Relaxed structures: Cmcm YGe3(010) on C2/m CuAl(001)

3 cells of YGe3(010) on 2 of CuAl(001), with [100] along [010]; the film is strained by +2.3% and +1.6% in the plane and −1.1% along its normal. The learned potential PET-MAD placed the film on the substrate, for up to three pairs of terminations. DFT then relaxed up to 6 Å on each side of the interface, with the rest of the substrate held and the rest of the film rigid, and the same atoms of each slab alone.

The interface (30 Al, 30 Cu, 36 Ge and 12 Y atoms), relaxed in r2SCAN+rVV10:
108
Lattice="4.0622 0 0 0 11.932 0 0 0 50.4" pbc="T T F"
Al 4.059 0.045 7.557
Al 2.025 2.29 7.566
Al 2.028 6.011 7.557
Al 4.056 8.256 7.566
Al 4.056 4.137 7.921
Al 2.025 10.103 7.921
Cu 2.03 0.354 9.121
Cu 4.061 6.32 9.121
Cu 4.059 1.963 9.157
Cu 2.028 7.929 9.157
Al 2.03 5.584 10.431
Al 4.061 11.55 10.431
Al 2.029 2.708 10.467
Cu 4.058 4.15 10.498
Al 4.06 8.674 10.467
Cu 2.027 10.116 10.498
Cu 2.029 0.366 11.757
Cu 4.06 1.979 11.781
Cu 4.06 6.332 11.757
Cu 2.029 7.945 11.781
Al 0 4.069 13.028
Al 2.031 10.035 13.028
Al 0 0.113 13.243
Al 2.031 6.079 13.243
Al 2.031 2.123 13.459
Al 0 8.088 13.459
Cu 2.031 4.204 14.703
Cu 0 10.17 14.703
Cu 0 5.842 14.77
Cu 2.031 11.808 14.77
Cu 2.031 2.064 16.048
Al 0 3.508 16.022
Cu 0 8.03 16.048
Al 2.031 9.474 16.022
Al 0 0.62 16.074
Al 2.031 6.586 16.074
Cu 2.031 4.252 17.326
Cu 0 10.218 17.326
Cu 0 5.889 17.394
Cu 2.031 11.855 17.394
Al 2.032 1.994 18.632
Al 0.001 7.967 18.626
Al 0.001 4.001 18.835
Al 2.032 9.978 18.841
Al 0.001 0.048 19.077
Al 2.032 6.013 19.078
Cu 0.002 2.137 20.321
Cu 2.033 8.104 20.305
Cu 2.033 3.77 20.35
Cu 0.002 9.737 20.362
Al 2.033 1.422 21.613
Al 0.002 4.523 21.635
Al 0.002 7.38 21.59
Cu 2.033 5.946 21.66
Al 2.033 10.483 21.652
Cu 0.002 11.912 21.662
Cu 0.002 2.152 22.912
Cu 2.034 3.784 22.931
Cu 2.034 8.139 22.874
Cu 0.002 9.762 22.947
Ge 2.035 5.962 24.279
Ge 0.003 11.914 24.329
Ge 2.034 1.909 24.527
Ge 0.003 7.845 24.537
Ge 0.003 4.039 24.555
Ge 2.034 9.954 24.555
Y 2.035 3.965 26.79
Y 2.035 7.912 26.812
Y 2.035 11.911 26.79
Ge 0.004 1.959 27.668
Ge 0.004 5.938 27.678
Ge 0.004 9.925 27.663
Ge 0.004 3.952 29.272
Ge 0.004 7.929 29.272
Ge 0.004 11.907 29.272
Y 2.035 1.962 30.202
Y 2.035 5.939 30.202
Y 2.035 9.917 30.202
Ge 0.003 1.964 32.421
Ge 0.003 5.941 32.421
Ge 0.003 9.918 32.421
Ge 2.04 3.949 32.469
Ge 2.04 7.926 32.469
Ge 2.04 11.903 32.469
Ge 0.01 1.96 34.888
Ge 2.035 3.952 34.935
Ge 0.01 5.938 34.888
Ge 2.035 7.929 34.935
Ge 0.01 9.915 34.888
Ge 2.035 11.907 34.935
Y 0.006 3.949 37.154
Y 0.006 7.927 37.154
Y 0.006 11.904 37.154
Ge 2.038 1.962 38.081
Ge 2.038 5.94 38.081
Ge 2.038 9.917 38.081
Ge 2.036 3.951 39.706
Ge 2.036 7.928 39.706
Ge 2.036 11.906 39.706
Y 0.005 1.96 40.514
Y 0.005 5.937 40.514
Y 0.005 9.915 40.514
Ge 2.034 1.933 42.931
Ge 2.034 5.911 42.931
Ge 2.034 9.888 42.931
Ge 0.038 3.956 42.952
Ge 0.038 7.933 42.952
Ge 0.038 11.91 42.952

The strained slab of Cmcm YGe3(010) alone (36 Ge and 12 Y atoms), relaxed in r2SCAN+rVV10:
48
Lattice="4.0622 0 0 0 11.932 0 0 0 33.6" pbc="T T F"
Ge 0.006 9.425 7.132
Ge 2.041 1.126 7.441
Ge 0.008 7.123 7.724
Ge 2.039 5.775 7.926
Ge 2.037 10.494 7.928
Ge 0.011 2.061 8.674
Y 2.043 8.046 10.115
Y 2.043 3.919 10.165
Y 2.044 11.926 10.422
Ge 0.012 5.944 11.074
Ge 0.013 1.962 11.219
Ge 0.012 9.924 11.156
Ge 0.014 3.947 12.736
Ge 0.014 7.924 12.736
Ge 0.014 11.901 12.736
Y 2.045 1.956 13.667
Y 2.045 5.934 13.667
Y 2.045 9.911 13.667
Ge 0.013 1.958 15.886
Ge 2.05 3.943 15.934
Ge 0.013 5.935 15.886
Ge 2.05 7.92 15.934
Ge 0.013 9.913 15.886
Ge 2.05 11.898 15.934
Ge 0.02 1.955 18.353
Ge 2.045 3.946 18.4
Ge 0.02 5.932 18.353
Ge 2.045 7.924 18.4
Ge 0.02 9.909 18.353
Ge 2.045 11.901 18.4
Y 0.016 3.943 20.619
Y 0.016 7.921 20.619
Y 0.016 11.898 20.619
Ge 2.048 1.957 21.546
Ge 2.048 5.934 21.546
Ge 2.048 9.912 21.546
Ge 2.046 3.945 23.171
Ge 2.046 7.923 23.171
Ge 2.046 11.9 23.171
Y 0.015 1.954 23.978
Y 0.015 5.932 23.978
Y 0.015 9.909 23.978
Ge 2.044 1.928 26.396
Ge 0.048 3.95 26.416
Ge 2.044 5.905 26.396
Ge 0.048 7.928 26.416
Ge 2.044 9.882 26.396
Ge 0.048 11.905 26.416

The interface (30 Al, 30 Cu, 36 Ge and 12 Y atoms), relaxed in r2SCAN+rVV10:
108
Lattice="4.0622 0 0 0 11.932 0 0 0 50.4" pbc="T T F"
Cu 4.055 0.29 7.556
Al 2.024 1.685 7.55
Cu 2.024 6.256 7.556
Al 4.056 7.652 7.55
Al 4.056 4.882 7.696
Al 2.025 10.848 7.696
Cu 4.058 2.494 8.701
Cu 2.026 4.038 8.747
Cu 2.026 8.46 8.701
Cu 4.057 10.004 8.747
Al 0 0.186 10.043
Al 2.031 6.152 10.043
Al 2.03 2.207 10.288
Al 4.061 8.173 10.288
Al 4.058 4.18 10.534
Al 2.027 10.146 10.534
Cu 2.03 0.324 11.749
Cu 4.061 6.29 11.749
Cu 4.061 1.933 11.782
Cu 2.03 7.899 11.782
Al 2.031 5.571 13.038
Al 0 11.537 13.038
Al 2.031 2.684 13.089
Cu 0 4.128 13.064
Al 0 8.65 13.089
Cu 2.031 10.094 13.064
Cu 2.031 0.349 14.342
Cu 0 6.315 14.342
Cu 0 1.987 14.409
Cu 2.031 7.953 14.409
Al 0 4.069 15.653
Al 2.031 10.035 15.653
Al 0 0.113 15.869
Al 2.031 6.079 15.869
Al 2.031 2.123 16.084
Al 0 8.088 16.084
Cu 2.031 4.204 17.328
Cu 0 10.17 17.328
Cu 0 5.842 17.396
Cu 2.031 11.808 17.396
Al 2.032 9.483 18.633
Al 0.001 0.612 18.687
Cu 2.032 2.062 18.667
Al 0.001 3.518 18.653
Al 2.032 6.571 18.685
Cu 0.001 8.026 18.669
Cu 2.032 4.219 20.008
Cu 0.001 5.889 20.02
Cu 0.001 10.183 19.978
Cu 2.032 11.855 20.038
Al 2.032 2.005 21.258
Al 0.002 7.961 21.275
Al 0.001 4.03 21.507
Al 2.032 9.961 21.469
Al 0.001 0.086 21.604
Al 2.032 6.068 21.608
Cu 0.001 2.086 22.913
Cu 2.033 3.895 22.936
Cu 2.033 8.053 22.927
Cu 0.001 9.837 22.929
Ge 0.005 0.016 24.341
Ge 2.035 6.005 24.396
Ge 0.004 4.06 24.516
Ge 2.034 1.92 24.558
Ge 0.004 7.917 24.554
Ge 2.034 10.028 24.55
Y 0.004 1.996 26.83
Y 0.004 5.987 26.819
Y 0.004 9.993 26.827
Ge 2.035 0.022 27.703
Ge 2.035 4.006 27.681
Ge 2.035 7.976 27.682
Ge 2.035 2.012 29.289
Ge 2.035 5.99 29.289
Ge 2.035 9.967 29.289
Y 0.004 0.022 30.219
Y 0.004 3.999 30.219
Y 0.004 7.977 30.219
Ge 2.034 0.024 32.438
Ge 2.034 4.001 32.438
Ge 2.034 7.978 32.438
Ge 0.008 2.009 32.486
Ge 0.008 5.986 32.486
Ge 0.008 9.963 32.486
Ge 2.041 0.021 34.905
Ge 2.041 3.998 34.905
Ge 2.041 7.975 34.905
Ge 0.004 2.012 34.952
Ge 0.004 5.989 34.952
Ge 0.004 9.967 34.952
Y 2.036 2.009 37.171
Y 2.036 5.987 37.171
Y 2.036 9.964 37.171
Ge 0.006 0.023 38.098
Ge 0.006 4 38.098
Ge 0.006 7.977 38.098
Ge 0.005 2.011 39.723
Ge 0.005 5.989 39.723
Ge 0.005 9.966 39.723
Y 2.035 0.02 40.531
Y 2.035 3.998 40.531
Y 2.035 7.975 40.531
Ge 0.002 3.971 42.948
Ge 0.002 7.948 42.948
Ge 0.002 11.926 42.948
Ge 2.069 2.016 42.969
Ge 2.069 5.993 42.969
Ge 2.069 9.971 42.969

The interface (30 Al, 30 Cu, 36 Ge and 12 Y atoms), relaxed in r2SCAN+rVV10:
108
Lattice="4.0622 0 0 0 11.932 0 0 0 50.4" pbc="T T F"
Cu 4.055 0.29 7.656
Al 2.024 1.685 7.65
Cu 2.024 6.256 7.656
Al 4.056 7.652 7.65
Al 4.056 4.882 7.796
Al 2.025 10.848 7.796
Cu 4.058 2.494 8.801
Cu 2.026 4.038 8.847
Cu 2.026 8.46 8.801
Cu 4.057 10.004 8.847
Al 0 0.186 10.143
Al 2.031 6.152 10.143
Al 2.03 2.207 10.388
Al 4.061 8.173 10.388
Al 4.058 4.18 10.633
Al 2.027 10.146 10.633
Cu 2.03 0.324 11.849
Cu 4.061 6.29 11.849
Cu 4.061 1.933 11.882
Cu 2.03 7.899 11.882
Al 2.031 5.571 13.138
Al 0 11.537 13.138
Al 2.031 2.684 13.189
Cu 0 4.128 13.163
Al 0 8.65 13.189
Cu 2.031 10.094 13.163
Cu 2.031 0.349 14.441
Cu 0 6.315 14.441
Cu 0 1.987 14.509
Cu 2.031 7.953 14.509
Al 0 4.069 15.753
Al 2.031 10.035 15.753
Al 0 0.113 15.968
Al 2.031 6.079 15.968
Al 2.031 2.123 16.184
Al 0 8.088 16.184
Cu 2.031 4.204 17.428
Cu 0 10.17 17.428
Cu 0 5.842 17.495
Cu 2.031 11.808 17.495
Al 0 3.519 18.747
Al 2.032 9.479 18.746
Al 0.001 0.607 18.788
Cu 2.031 2.061 18.779
Al 2.033 6.572 18.796
Cu 0.003 8.024 18.782
Cu 2.032 4.222 20.076
Cu 0.001 5.895 20.148
Cu 0.002 10.187 20.07
Cu 2.033 11.861 20.134
Al 2.036 2.023 21.371
Al 4.056 7.997 21.37
Al 4.058 3.999 21.593
Al 2.038 9.978 21.597
Al 0.007 0.099 21.679
Al 2.026 6.059 21.701
Cu 0.035 2.082 23.107
Cu 1.996 8.054 23.108
Cu 0.028 9.882 23.144
Cu 2.01 3.902 23.152
Ge 0.02 0.034 24.523
Ge 2.154 5.998 24.529
Ge 2.071 1.82 24.608
Ge 0.013 4.179 24.616
Ge 0.008 7.8 24.611
Ge 2.071 10.145 24.608
Ge 1.727 5.991 27.044
Ge 0.087 0.022 27.059
Ge 1.845 2.027 27.061
Ge 0.075 3.92 27.074
Ge 0.071 8.043 27.067
Ge 1.831 9.962 27.072
Y 2.134 0.031 29.283
Y 2.134 4.009 29.283
Y 2.134 7.986 29.283
Ge 0.104 2.022 30.21
Ge 0.104 5.999 30.21
Ge 0.104 9.976 30.21
Ge 0.102 0.034 31.808
Ge 0.102 4.012 31.808
Ge 0.102 7.989 31.808
Y 2.133 2.021 32.739
Y 2.133 5.998 32.739
Y 2.133 9.976 32.739
Ge 2.137 0.031 35.005
Ge 0.101 2.023 34.958
Ge 2.137 4.008 35.005
Ge 0.101 6 34.958
Ge 2.137 7.985 35.005
Ge 0.101 9.977 34.958
Ge 0.107 2.02 37.424
Ge 0.107 5.997 37.424
Ge 0.107 9.974 37.424
Ge 2.133 0.034 37.472
Ge 2.133 4.011 37.472
Ge 2.133 7.989 37.472
Y 0.103 0.031 39.657
Y 0.103 4.009 39.657
Y 0.103 7.986 39.657
Ge 2.134 2.023 40.614
Ge 2.134 6 40.614
Ge 2.134 9.977 40.614
Ge 2.132 0.032 42.348
Ge 2.132 4.009 42.348
Ge 2.132 7.987 42.348
Y 0.101 2.024 42.801
Y 0.101 6.001 42.801
Y 0.101 9.978 42.801

The strained slab of Cmcm YGe3(010) alone (36 Ge and 12 Y atoms), relaxed in r2SCAN+rVV10:
48
Lattice="4.0622 0 0 0 11.932 0 0 0 32" pbc="T T F"
Ge 1.773 10.028 6.745
Ge 2.158 1.76 6.812
Ge 2.365 6.211 6.796
Ge 0.112 0.129 6.934
Ge 3.595 3.925 6.926
Ge 0.352 7.775 6.943
Ge 2.046 2.003 9.3
Ge 2.09 5.964 9.273
Ge 2.179 9.954 9.267
Ge 0.188 4.018 9.402
Ge 0.135 8.1 9.42
Ge 0.099 11.876 9.425
Y 2.167 0.012 11.635
Y 2.167 3.989 11.635
Y 2.167 7.967 11.635
Ge 0.137 2.003 12.561
Ge 0.137 5.98 12.561
Ge 0.137 9.957 12.561
Ge 0.134 0.015 14.16
Ge 0.134 3.992 14.16
Ge 0.134 7.97 14.16
Y 2.165 2.002 15.09
Y 2.165 5.979 15.09
Y 2.165 9.957 15.09
Ge 0.133 2.004 17.309
Ge 0.133 5.981 17.309
Ge 0.133 9.958 17.309
Ge 2.17 0.011 17.357
Ge 2.17 3.989 17.357
Ge 2.17 7.966 17.357
Ge 2.165 0.015 19.823
Ge 0.14 2.001 19.776
Ge 2.165 3.992 19.823
Ge 0.14 5.978 19.776
Ge 2.165 7.969 19.823
Ge 0.14 9.955 19.776
Y 0.136 0.012 22.009
Y 0.136 3.989 22.009
Y 0.136 7.967 22.009
Ge 2.167 2.004 22.966
Ge 2.167 5.981 22.966
Ge 2.167 9.958 22.966
Ge 2.164 0.013 24.699
Ge 2.164 3.99 24.699
Ge 2.164 7.968 24.699
Y 0.134 2.005 25.152
Y 0.134 5.982 25.152
Y 0.134 9.959 25.152
